Relaxed structures from a DFT study of N on O's site in amorphous In-Ga-Zn oxide (In:Ga:Zn = 2:3:1)

They can include metastable forms and reference structures, such as a clean host or a free molecule. Learned potentials proposed many of the starting structures, and made any amorphous part.

A periodic cell (Ga36In24NO101Zn12, charge +1), relaxed in r2SCAN:
174
Lattice="12.9819 0 0 0 12.9819 0 0 0 12.9819" pbc="T T T"
O 10.364 10.769 0.034
Ga 8.644 4.621 0.202
O 0.349 9.541 0.171
Ga 2.87 3.236 0.501
O 2.217 12.084 0.549
O 7.091 3.752 0.748
O 3.621 9.053 0.726
O 7.046 10.894 0.825
In 1.013 0.833 1.009
O 12.72 2.527 1.003
Ga 0.369 6.085 1.031
O 1.764 4.634 1.137
O 6.612 7.906 1.09
Ga 8.794 10.504 1.082
O 10.107 4.088 1.175
O 11.755 7.2 1.197
In 11.402 9.221 1.204
In 6.766 12.953 1.247
O 4.313 4.168 1.341
Ga 3.242 5.796 1.355
In 3.864 11.065 1.439
O 9.298 8.76 1.46
Zn 1.748 9.043 1.478
O 1.692 7.171 1.845
Ga 4.995 8.327 1.816
O 10.335 1.05 1.899
O 2.783 1.858 1.851
O 4.875 12.701 2.146
Ga 5.903 3.92 2.182
Ga 7.991 7.761 2.322
Ga 9.89 2.765 2.444
O 4.334 6.781 2.487
Ga 12.826 3.429 2.554
O 12.585 5.231 2.574
In 10.684 6.132 2.645
O 8.577 6.046 2.688
O 9.656 11.14 2.653
Ga 4.185 1.248 2.883
O 5.015 9.836 2.869
O 12.526 9.929 2.921
O 0.782 0.012 3.026
O 7.929 0.349 3.007
O 2.414 10.338 2.993
O 5.734 2.259 3.074
Ga 9.723 12.868 3.199
Ga 0.843 11.189 3.42
O 8.367 3.079 3.479
O 11.286 3.058 3.643
O 6.222 5.001 3.62
Zn 1.643 7.173 3.775
O 0.999 2.921 3.916
O 7.859 8.754 3.867
O 10.727 7.852 3.978
Ga 7.201 1.633 4.123
Zn 9.39 9.868 4.092
Ga 8.041 4.827 4.173
O 2.504 5.5 4.187
Ga 1.52 1.196 4.262
Ga 3.964 9.82 4.376
O 3.362 1.026 4.547
In 4.501 6.183 4.478
Ga 12.081 8.998 4.526
O 9.917 5.226 4.776
O 3.312 8.122 4.765
O 10.484 0.091 4.879
O 6.065 0.253 4.904
Ga 1.404 4.373 5.035
O 0.497 7.997 5.095
Ga 11.264 4.021 5.231
O 0.549 11.044 5.256
O 6.094 7.287 5.432
O 10.861 10.141 5.404
O 5.624 10.094 5.514
Zn 9.952 7.047 5.581
Ga 7.137 8.804 5.591
Zn 11.873 11.945 5.632
O 12.752 5.01 5.685
O 8.124 10.669 5.808
Ga 6.632 11.724 5.765
O 0.85 0.586 5.881
O 7.902 1.913 5.933
O 7.503 4.644 6.048
O 3.099 10.648 5.967
In 4.704 0.975 6.322
O 2.258 3.515 6.398
O 4.631 5.274 6.408
In 2.081 8.522 6.406
Ga 1.789 11.968 6.418
In 9.778 1.292 6.477
O 11.226 2.794 6.628
Ga 6.347 5.949 6.633
O 8.546 7.978 6.623
Ga 7.246 3.148 7.182
In 9.736 10.665 7.169
O 10.9 7.152 7.312
O 5.742 12.242 7.347
O 3.013 0.408 7.424
In 1.524 1.945 7.446
O 1.805 6.438 7.361
O 5.513 2.493 7.526
In 12.707 6.26 7.531
In 4.686 10.245 7.483
O 9.477 12.677 7.723
In 3.178 4.871 7.782
O 11.731 11.348 7.781
O 3.666 8.453 7.997
O 0.753 8.861 7.988
O 6.367 9.208 8.238
O 1.421 11.615 8.205
Ga 9.397 7.662 8.278
O 6.595 6.294 8.357
Ga 11.821 2.953 8.501
O 8.143 3.567 8.725
Ga 0.101 10.413 8.659
N 12.978 1.344 8.808
O 12.419 4.602 8.787
O 10.296 2.001 8.924
O 9.459 9.492 8.914
O 2.723 3.159 9.012
In 11.139 0.016 9.081
In 2.136 7.599 9.217
O 4.057 11.229 9.205
Ga 2.653 12.666 9.224
Zn 4.647 2.566 9.32
In 5.334 7.652 9.3
Zn 5.626 12.538 9.313
O 3.688 6.09 9.613
Zn 7.51 9.825 9.572
O 0.205 6.881 9.717
O 1.128 1.127 9.784
O 9.083 6.635 9.767
In 7.433 5.179 9.893
O 4.198 0.769 10.031
Ga 9.145 2.582 10.272
O 6.97 11.611 10.348
O 7.659 1.431 10.474
O 5.61 3.853 10.475
O 12.526 10.302 10.456
O 9.972 12.153 10.635
Ga 12.814 5.287 10.697
Ga 1.898 2.787 10.754
Ga 3.624 10.397 10.82
O 2.245 8.923 10.911
O 4.967 9.037 10.933
O 2.313 11.835 10.894
O 6.107 6.446 11.026
In 10.12 10.008 11.007
Ga 8.212 12.771 11.031
O 0.311 3.574 11.155
Ga 4.4 5.227 11.212
O 8.357 3.911 11.41
O 11.111 5.079 11.431
Ga 10.076 6.575 11.384
In 0.092 8.253 11.429
O 7.988 9.283 11.414
O 10.962 8.187 11.514
O 10.402 2 11.658
O 3.244 3.813 11.684
In 6.576 2.659 11.929
Zn 6.362 10.393 12.012
In 3.745 0.262 12.143
Zn 3.649 8.039 12.058
In 0.695 11.331 12.071
O 0.569 6.361 12.192
Zn 7.22 7.563 12.217
O 2.204 1.681 12.313
O 4.59 11.295 12.27
Zn 11.701 3.256 12.383
O 3.858 6.308 12.64
O 8.743 6.371 12.653
O 12.526 12.828 12.819
O 8.431 0.02 12.852
In 10.53 0.268 12.869
O 5.57 1.142 12.856

A periodic cell (Ga36In24NO101Zn12, charge +1), relaxed in HSE06:
174
Lattice="12.9819 0 0 0 12.9819 0 0 0 12.9819" pbc="T T T"
O 10.372 10.737 0.027
Ga 8.643 4.618 0.186
O 0.346 9.549 0.163
Ga 2.87 3.249 0.502
O 2.223 12.09 0.537
O 7.089 3.752 0.735
O 3.641 9.063 0.731
O 7.048 10.89 0.816
In 1.03 0.834 1.003
O 12.739 2.521 1.008
Ga 0.372 6.101 1.037
O 1.777 4.655 1.132
O 6.614 7.907 1.114
Ga 8.798 10.505 1.067
O 10.085 4.099 1.184
O 11.763 7.229 1.217
In 11.407 9.236 1.216
In 6.769 12.936 1.23
O 4.319 4.172 1.342
Ga 3.256 5.803 1.346
In 3.853 11.072 1.444
O 9.302 8.772 1.483
Zn 1.757 9.046 1.457
O 2.792 1.864 1.841
O 1.691 7.182 1.847
Ga 4.998 8.336 1.832
O 10.326 1.073 1.898
O 4.873 12.708 2.123
Ga 5.909 3.917 2.177
Ga 7.999 7.772 2.34
Ga 9.88 2.785 2.449
O 12.56 5.221 2.541
O 4.321 6.793 2.497
Ga 12.814 3.423 2.558
In 10.685 6.152 2.639
O 9.629 11.156 2.646
O 8.592 6.066 2.715
Ga 4.191 1.252 2.872
O 4.994 9.847 2.882
O 12.493 9.963 2.93
O 0.813 0.019 3.018
O 7.918 0.365 2.98
O 2.398 10.336 2.975
O 5.731 2.265 3.079
Ga 9.709 12.882 3.176
Ga 0.841 11.196 3.414
O 8.358 3.082 3.479
O 11.278 3.065 3.647
O 6.223 5.005 3.608
Zn 1.667 7.188 3.777
O 0.997 2.929 3.914
O 7.86 8.756 3.888
O 10.745 7.827 3.995
Ga 7.194 1.629 4.116
Zn 9.353 9.921 4.114
Ga 8.036 4.826 4.178
O 2.498 5.507 4.211
Ga 1.539 1.208 4.253
Ga 3.964 9.815 4.394
O 3.381 1.043 4.54
In 4.498 6.169 4.476
Ga 12.069 8.999 4.519
O 10.483 0.089 4.849
O 9.896 5.211 4.801
O 3.317 8.124 4.785
O 6.083 0.235 4.918
Ga 1.39 4.377 5.039
O 0.514 8.041 5.077
Ga 11.252 4.023 5.238
O 0.551 11.074 5.247
O 6.087 7.26 5.435
O 10.851 10.136 5.413
O 5.634 10.07 5.534
Zn 9.955 7.035 5.59
Ga 7.133 8.771 5.603
Zn 11.857 11.926 5.617
O 12.737 5.011 5.688
O 8.134 10.668 5.834
Ga 6.63 11.7 5.778
O 0.89 0.603 5.875
O 7.912 1.911 5.919
O 7.47 4.624 6.045
O 3.107 10.655 5.964
In 4.712 0.951 6.317
In 9.784 1.289 6.425
O 2.212 3.536 6.424
O 4.603 5.263 6.404
In 2.076 8.507 6.414
Ga 1.792 11.973 6.413
O 11.202 2.791 6.632
Ga 6.319 5.923 6.636
O 8.533 7.947 6.631
Ga 7.246 3.129 7.178
In 9.747 10.676 7.184
O 10.911 7.156 7.321
O 5.735 12.218 7.347
O 3.027 0.413 7.429
In 1.541 1.936 7.447
O 1.784 6.444 7.374
O 5.523 2.457 7.516
In 4.681 10.226 7.491
In 12.697 6.238 7.55
O 9.522 12.699 7.687
In 3.156 4.883 7.783
O 11.733 11.342 7.799
O 3.659 8.444 7.997
O 0.78 8.881 7.999
O 1.418 11.635 8.197
Ga 9.403 7.662 8.274
O 6.348 9.193 8.259
O 6.543 6.26 8.361
Ga 11.824 2.948 8.497
O 8.123 3.55 8.728
Ga 0.115 10.423 8.667
N 0.01 1.352 8.798
O 12.408 4.597 8.793
O 9.451 9.492 8.902
O 10.316 2.01 8.967
O 2.737 3.166 9.012
In 11.148 0.029 9.063
In 2.133 7.608 9.221
O 4.047 11.216 9.203
Ga 2.657 12.661 9.224
Zn 4.649 2.557 9.308
In 5.325 7.642 9.308
Zn 5.62 12.515 9.316
O 3.676 6.093 9.613
Zn 7.509 9.824 9.573
O 9.069 6.622 9.746
O 0.219 6.879 9.723
O 1.116 1.144 9.766
In 7.42 5.168 9.879
O 4.196 0.756 10.031
Ga 9.151 2.582 10.289
O 6.984 11.616 10.35
O 7.685 1.425 10.515
O 5.605 3.84 10.487
O 12.552 10.298 10.461
O 9.985 12.135 10.602
Ga 12.813 5.298 10.706
Ga 1.907 2.791 10.752
Ga 3.616 10.393 10.821
O 2.252 8.914 10.915
O 4.966 9.039 10.929
O 2.303 11.829 10.887
O 6.108 6.439 11.019
In 10.113 10 11.008
Ga 8.239 12.758 11.036
O 0.328 3.591 11.153
Ga 4.396 5.225 11.206
O 8.351 3.915 11.4
O 11.112 5.083 11.423
Ga 10.066 6.568 11.357
In 0.083 8.261 11.426
O 7.993 9.282 11.414
O 10.959 8.176 11.453
O 10.399 2.008 11.691
O 3.242 3.817 11.688
In 6.577 2.659 11.927
Zn 6.357 10.4 12.005
In 3.752 0.26 12.136
Zn 3.663 8.044 12.064
In 0.692 11.337 12.071
O 0.544 6.379 12.2
Zn 7.219 7.554 12.228
O 2.221 1.679 12.306
O 4.576 11.297 12.264
Zn 11.729 3.251 12.372
O 3.867 6.309 12.634
O 8.748 6.365 12.638
O 5.595 1.123 12.835
O 12.527 12.818 12.84
In 10.545 0.295 12.885
O 8.47 12.943 12.859

A periodic cell (Ga36In24NO101Zn12, net moment 1 μB), relaxed in r2SCAN:
174
Lattice="12.9819 0 0 0 12.9819 0 0 0 12.9819" pbc="T T T"
In 10.629 0.179 0.003
O 0.378 9.5 0.181
Ga 8.619 4.734 0.3
Ga 2.867 3.213 0.543
O 2.245 12.036 0.608
O 3.605 9.031 0.736
O 7.081 3.804 0.789
O 7.024 10.831 0.884
Ga 0.36 6.072 1.04
O 6.59 7.91 1.031
Ga 8.836 10.597 0.973
In 1.087 0.798 1.086
O 12.801 2.512 1.08
O 1.76 4.627 1.155
O 11.749 7.198 1.166
In 11.426 9.223 1.229
O 10.085 4.205 1.281
Ga 3.233 5.79 1.34
In 6.77 12.894 1.285
O 4.297 4.167 1.353
O 9.305 8.833 1.406
Zn 1.749 9.032 1.534
In 3.902 11.033 1.452
Ga 4.988 8.292 1.803
O 10.354 1.084 1.942
O 2.779 1.877 1.943
O 1.674 7.154 1.881
Ga 5.87 3.927 2.199
Ga 7.985 7.841 2.245
O 4.877 12.678 2.184
Ga 9.885 2.8 2.451
O 4.308 6.763 2.493
Ga 12.841 3.443 2.616
O 12.575 5.246 2.599
O 8.501 6.095 2.575
In 10.64 6.152 2.59
O 9.719 11.179 2.58
Ga 4.173 1.213 2.928
O 5.036 9.781 2.88
O 12.601 9.924 2.914
O 7.941 0.352 3.024
O 2.462 10.331 3.038
O 0.792 0.001 3.092
O 5.701 2.265 3.077
Ga 9.743 12.878 3.206
O 8.353 3.108 3.477
Ga 0.895 11.185 3.472
O 6.177 5.018 3.617
O 11.269 3.076 3.672
Zn 1.577 7.089 3.812
O 7.896 8.795 3.817
O 10.742 7.956 3.909
O 0.972 2.899 3.991
Zn 9.464 9.873 4.007
Ga 7.151 1.642 4.094
Ga 8.003 4.891 4.105
O 2.462 5.458 4.302
Ga 1.503 1.185 4.36
Ga 3.969 9.791 4.381
In 4.468 6.194 4.494
Ga 12.121 9.058 4.548
O 3.345 1.007 4.583
O 9.884 5.38 4.63
O 3.289 8.102 4.774
O 10.541 0.105 4.864
O 6.005 0.219 4.851
O 0.462 7.96 5.133
Ga 11.141 4.136 5.179
Ga 1.365 4.312 5.152
O 0.585 10.965 5.298
O 6.11 7.322 5.375
O 10.887 10.214 5.376
Zn 9.961 7.163 5.521
Ga 7.155 8.842 5.522
O 5.636 10.094 5.51
O 12.686 4.952 5.75
Ga 6.628 11.735 5.735
Zn 11.997 12.047 5.719
O 8.141 10.713 5.758
O 0.82 0.502 5.934
O 7.75 1.908 5.881
O 7.522 4.712 5.975
O 3.123 10.617 5.992
In 4.7 0.972 6.319
In 9.642 1.287 6.314
O 4.672 5.317 6.416
In 2.068 8.542 6.413
O 2.181 3.438 6.516
Ga 1.843 11.956 6.477
O 10.564 3.115 6.593
Ga 6.39 6.019 6.608
O 8.552 8.043 6.589
Ga 7.184 3.219 7.104
In 9.745 10.696 7.123
O 10.893 7.186 7.263
O 5.789 12.245 7.341
O 3.046 0.347 7.41
O 1.812 6.436 7.355
O 5.457 2.537 7.459
In 12.703 6.297 7.544
In 4.711 10.256 7.495
In 1.523 1.898 7.736
O 9.426 12.744 7.653
In 3.209 4.872 7.755
O 11.714 11.377 7.806
O 3.68 8.467 7.997
O 0.731 8.856 8.002
N 12.452 1.525 8.068
Ga 11.44 3.139 8.269
O 6.667 6.382 8.324
Ga 9.393 7.674 8.252
O 6.381 9.25 8.29
O 1.453 11.592 8.26
O 8.008 3.583 8.647
Ga 0.098 10.43 8.674
O 12.279 4.638 8.764
O 9.488 9.514 8.881
In 11.044 0.14 8.983
O 2.883 3.292 9.066
In 2.163 7.594 9.21
O 4.116 11.24 9.236
O 10.254 2.149 9.271
Zn 4.73 2.57 9.304
In 5.365 7.665 9.313
Zn 5.716 12.527 9.302
Ga 2.725 12.673 9.28
O 3.735 6.13 9.627
Zn 7.567 9.85 9.59
O 1.62 1.146 9.74
O 9.123 6.618 9.734
O 0.256 6.832 9.72
In 7.449 5.16 9.839
O 4.417 0.778 10.085
O 7.042 11.632 10.373
O 5.644 3.874 10.502
O 12.551 10.282 10.478
O 10.039 12.192 10.606
Ga 9.295 2.6 10.716
Ga 12.823 5.222 10.653
O 7.796 1.467 10.768
Ga 2.027 2.71 10.758
Ga 3.677 10.388 10.844
O 2.268 8.9 10.912
In 10.244 10.019 10.95
O 6.161 6.454 11.003
O 5.003 9.034 10.974
O 2.384 11.788 10.951
O 0.41 3.529 11.109
Ga 8.289 12.738 11.112
Ga 4.404 5.217 11.204
O 11.142 5.02 11.439
Ga 10.117 6.534 11.351
O 11.003 8.149 11.432
In 0.126 8.204 11.443
O 8.06 9.323 11.427
O 8.368 4.005 11.49
O 3.303 3.779 11.735
O 10.457 2.028 12.048
In 6.541 2.715 11.993
Zn 6.399 10.372 12.037
In 3.817 0.261 12.143
Zn 3.653 8.028 12.06
In 0.754 11.294 12.105
O 0.572 6.307 12.198
Zn 7.269 7.588 12.166
O 4.647 11.296 12.307
O 2.273 1.66 12.413
Zn 11.927 3.209 12.417
O 3.881 6.3 12.64
O 8.803 6.44 12.655
O 5.628 1.142 12.936
O 12.62 12.818 12.856
O 10.484 10.753 12.971
O 8.552 12.72 12.961

A periodic cell (Ga36In24NO101Zn12, net moment 1 μB), relaxed in HSE06:
174
Lattice="12.9819 0 0 0 12.9819 0 0 0 12.9819" pbc="T T T"
In 10.64 0.192 0.024
O 0.37 9.504 0.172
Ga 8.623 4.722 0.274
Ga 2.868 3.222 0.544
O 2.234 12.024 0.606
O 3.616 9.042 0.74
O 7.078 3.807 0.769
O 7.033 10.846 0.865
Ga 8.842 10.602 0.969
In 1.108 0.791 1.08
O 12.827 2.5 1.082
O 1.772 4.644 1.147
Ga 0.36 6.088 1.05
O 6.59 7.919 1.051
O 11.75 7.22 1.197
In 11.428 9.233 1.234
O 10.061 4.211 1.289
Ga 3.245 5.793 1.333
In 6.769 12.888 1.276
O 4.3 4.168 1.357
O 9.308 8.847 1.428
Zn 1.753 9.035 1.516
In 3.886 11.042 1.458
Ga 4.986 8.303 1.816
O 10.345 1.097 1.944
O 2.786 1.88 1.935
O 1.669 7.165 1.885
Ga 5.877 3.923 2.189
O 4.872 12.686 2.165
Ga 7.987 7.853 2.259
Ga 9.877 2.813 2.457
O 4.295 6.776 2.5
Ga 12.837 3.434 2.614
O 12.552 5.229 2.566
O 8.514 6.121 2.609
In 10.639 6.159 2.596
O 9.697 11.191 2.583
Ga 4.178 1.22 2.919
O 5.011 9.795 2.887
O 12.568 9.955 2.921
O 7.933 0.367 3
O 2.444 10.326 3.033
O 0.821 0.008 3.088
O 5.702 2.267 3.077
Ga 9.73 12.887 3.196
O 8.343 3.114 3.47
Ga 0.889 11.191 3.469
O 6.176 5.021 3.599
O 11.269 3.075 3.669
Zn 1.609 7.108 3.818
O 7.886 8.804 3.83
O 10.741 7.945 3.929
O 0.974 2.906 3.988
Zn 9.452 9.883 4.012
Ga 7.148 1.638 4.088
Ga 7.998 4.893 4.103
O 2.462 5.463 4.319
Ga 1.52 1.194 4.356
Ga 3.959 9.786 4.394
In 4.468 6.183 4.49
Ga 12.11 9.058 4.541
O 3.363 1.025 4.577
O 9.884 5.359 4.638
O 3.292 8.102 4.793
O 10.528 0.108 4.851
O 6.028 0.205 4.867
O 0.48 8.004 5.116
Ga 11.145 4.128 5.179
Ga 1.358 4.316 5.154
O 0.583 11.006 5.293
O 6.1 7.308 5.376
O 10.88 10.21 5.386
Zn 9.965 7.138 5.534
Ga 7.153 8.819 5.532
O 5.632 10.076 5.525
O 12.68 4.961 5.744
Ga 6.622 11.707 5.747
Zn 11.973 12.03 5.713
O 8.136 10.692 5.791
O 0.853 0.532 5.937
O 7.766 1.917 5.863
O 7.495 4.707 5.965
O 3.117 10.617 5.995
In 4.705 0.947 6.314
In 9.642 1.288 6.296
O 4.651 5.311 6.411
In 2.063 8.535 6.423
O 2.139 3.459 6.543
Ga 1.84 11.965 6.477
O 10.6 3.082 6.587
Ga 6.369 6.008 6.611
O 8.537 7.998 6.598
Ga 7.174 3.212 7.088
In 9.749 10.7 7.132
O 10.909 7.187 7.273
O 5.779 12.221 7.341
O 3.058 0.345 7.408
O 5.465 2.506 7.439
O 1.793 6.443 7.369
In 4.7 10.241 7.502
In 12.696 6.269 7.564
O 9.444 12.749 7.626
In 1.529 1.886 7.727
In 3.192 4.887 7.753
O 11.708 11.375 7.815
O 3.669 8.463 7.999
O 0.754 8.878 8.017
N 12.464 1.514 8.103
Ga 9.404 7.671 8.248
Ga 11.443 3.126 8.277
O 6.615 6.356 8.329
O 6.358 9.241 8.313
O 1.441 11.618 8.257
O 7.981 3.59 8.631
Ga 0.103 10.443 8.68
O 12.267 4.629 8.771
O 9.482 9.511 8.87
In 11.031 0.138 8.974
O 2.912 3.314 9.063
In 2.157 7.604 9.214
O 4.101 11.232 9.235
O 10.245 2.144 9.265
Zn 4.741 2.569 9.289
In 5.354 7.66 9.323
Zn 5.711 12.507 9.302
Ga 2.727 12.675 9.279
O 3.725 6.144 9.635
Zn 7.568 9.848 9.59
O 1.654 1.169 9.727
O 9.112 6.609 9.718
O 0.265 6.828 9.726
In 7.439 5.154 9.828
O 4.43 0.773 10.086
O 7.048 11.634 10.379
O 5.648 3.865 10.516
O 12.557 10.283 10.481
O 10.034 12.169 10.578
Ga 9.314 2.589 10.727
Ga 2.053 2.721 10.749
Ga 12.825 5.232 10.668
O 7.822 1.459 10.795
Ga 3.664 10.39 10.846
O 2.266 8.895 10.917
O 2.372 11.789 10.949
O 6.164 6.451 10.998
O 4.995 9.04 10.974
In 10.239 10.01 10.953
O 0.439 3.546 11.104
Ga 8.306 12.726 11.118
Ga 4.405 5.218 11.199
Ga 10.111 6.527 11.33
O 11.143 5.024 11.43
O 11.001 8.141 11.393
In 0.116 8.21 11.439
O 8.063 9.322 11.426
O 8.377 3.995 11.475
O 3.309 3.783 11.74
O 10.493 2.014 12.035
In 6.553 2.708 11.985
Zn 6.39 10.381 12.029
In 3.834 0.266 12.127
Zn 3.658 8.033 12.066
In 0.749 11.296 12.105
O 0.546 6.325 12.209
Zn 7.269 7.581 12.177
O 4.629 11.303 12.306
O 2.299 1.657 12.409
Zn 11.975 3.178 12.4
O 3.889 6.301 12.636
O 8.805 6.429 12.641
O 5.653 1.131 12.919
O 12.62 12.808 12.874
O 10.486 10.735 12.968
O 8.582 12.708 12.962

A periodic cell (Ga36In24NO101Zn12, charge -1), relaxed in r2SCAN:
174
Lattice="12.9819 0 0 0 12.9819 0 0 0 12.9819" pbc="T T T"
In 10.627 0.163 0.013
O 10.48 10.734 0.001
O 0.36 9.501 0.203
Ga 8.613 4.79 0.363
Ga 2.865 3.213 0.539
O 2.256 12.033 0.586
O 7.077 3.833 0.791
O 3.571 9.035 0.756
O 7.022 10.827 0.88
Ga 0.367 6.082 1.018
O 6.571 7.914 1.017
Ga 8.831 10.58 0.975
In 1.091 0.785 1.058
O 12.824 2.504 1.097
O 11.746 7.203 1.098
O 1.765 4.632 1.152
O 10.11 4.192 1.275
Ga 3.237 5.785 1.348
In 11.414 9.226 1.291
In 6.804 12.895 1.298
O 4.288 4.152 1.402
O 9.287 8.816 1.403
In 3.885 11.034 1.465
Zn 1.713 9.063 1.589
Ga 4.971 8.289 1.797
O 2.803 1.854 1.938
O 1.662 7.167 1.884
O 10.396 1.053 1.972
Ga 5.888 3.934 2.209
Ga 7.973 7.808 2.224
O 4.904 12.665 2.172
Ga 9.912 2.78 2.445
O 8.483 6.038 2.442
In 10.638 6.146 2.537
O 4.304 6.76 2.502
Ga 12.837 3.456 2.622
O 12.573 5.255 2.565
O 9.708 11.146 2.598
Ga 4.263 1.236 2.883
O 5.018 9.778 2.878
O 12.6 9.957 2.949
O 7.985 0.327 3.037
O 5.801 2.246 3.041
O 0.85 0.027 3.072
O 2.431 10.37 3.089
Ga 9.791 12.845 3.248
O 8.378 3.102 3.463
O 6.188 5.036 3.62
Ga 0.851 11.23 3.573
O 11.271 3.096 3.696
Zn 1.533 7.086 3.812
O 10.803 7.894 3.826
O 7.888 8.688 3.842
O 1.001 2.933 3.968
Zn 9.378 9.884 4.048
Ga 7.228 1.618 4.13
Ga 8.005 4.87 4.102
Ga 1.663 1.252 4.226
O 2.423 5.464 4.323
Ga 3.955 9.777 4.383
In 4.43 6.189 4.504
O 3.475 1.114 4.551
O 9.826 5.428 4.568
Ga 12.087 9.072 4.567
O 3.275 8.092 4.77
O 10.582 0.052 4.896
O 6.053 0.221 4.879
O 0.47 8.01 5.126
Ga 11.063 4.195 5.178
Ga 1.325 4.32 5.178
O 6.041 7.288 5.435
O 10.754 9.98 5.431
O 0.479 11.104 5.386
Zn 9.97 7.231 5.475
O 5.631 10.07 5.51
Ga 7.132 8.781 5.553
O 12.639 4.991 5.7
Ga 6.646 11.714 5.747
O 1.075 0.565 5.828
O 8.132 10.663 5.763
O 7.888 1.863 5.892
O 7.5 4.654 5.974
O 3.119 10.583 5.992
Zn 12.231 12.65 6.042
In 4.732 0.977 6.343
In 9.838 1.317 6.375
O 4.608 5.227 6.386
In 2.065 8.507 6.428
Ga 1.911 11.942 6.469
O 2.034 3.441 6.599
O 10.353 3.354 6.635
Ga 6.334 5.924 6.606
O 8.495 7.92 6.588
Ga 7.316 3.154 7.126
In 9.8 10.782 7.095
O 10.893 7.143 7.243
O 5.789 12.205 7.345
O 3.076 0.358 7.423
O 1.792 6.433 7.356
N 12.084 1.313 7.511
O 5.572 2.489 7.49
In 4.72 10.226 7.501
In 1.264 1.816 7.649
In 12.682 6.22 7.552
O 9.364 12.761 7.702
In 3.164 4.849 7.779
O 11.706 11.368 7.884
O 3.674 8.446 8.005
O 0.77 8.88 8.037
Ga 11.455 3.06 8.144
Ga 9.404 7.686 8.22
O 1.429 11.654 8.245
O 6.532 6.256 8.337
O 6.382 9.207 8.299
O 8.087 3.547 8.699
O 12.456 4.465 8.698
Ga 0.11 10.448 8.685
O 9.48 9.524 8.846
In 11.029 0.156 9.005
O 2.954 3.3 9.111
In 2.136 7.591 9.226
O 4.098 11.232 9.221
Zn 4.772 2.574 9.293
In 5.348 7.642 9.325
Zn 5.695 12.515 9.296
Ga 2.718 12.733 9.26
O 10.461 2.2 9.427
O 1.52 1.193 9.643
Zn 7.584 9.866 9.562
O 3.697 6.138 9.663
O 9.088 6.625 9.694
O 0.219 6.795 9.697
In 7.449 5.139 9.843
O 4.387 0.774 10.079
O 7.039 11.646 10.37
O 5.661 3.869 10.523
O 12.567 10.269 10.497
Ga 12.835 5.184 10.63
O 10.044 12.197 10.644
Ga 2.044 2.719 10.72
Ga 9.34 2.654 10.742
O 7.845 1.492 10.77
Ga 3.656 10.398 10.83
O 2.241 8.91 10.926
In 10.241 10.023 10.936
O 2.372 11.826 10.926
O 6.16 6.452 11.012
O 4.973 9.03 10.974
Ga 8.292 12.752 11.108
O 0.445 3.532 11.171
Ga 4.409 5.217 11.214
Ga 10.103 6.521 11.295
O 11.134 5.011 11.356
O 10.985 8.137 11.353
O 8.05 9.335 11.415
O 8.377 4.032 11.523
In 0.093 8.195 11.459
O 3.316 3.781 11.757
In 6.585 2.721 12.004
Zn 6.391 10.377 12.026
In 3.836 0.259 12.143
O 10.418 2.049 12.148
Zn 3.622 8.034 12.072
In 0.758 11.276 12.098
O 0.588 6.301 12.174
Zn 7.271 7.598 12.152
O 4.635 11.286 12.301
O 2.281 1.651 12.381
Zn 11.945 3.163 12.415
O 8.816 6.461 12.624
O 3.895 6.308 12.659
O 12.622 12.814 12.832
O 5.654 1.139 12.931
O 8.549 12.719 12.963
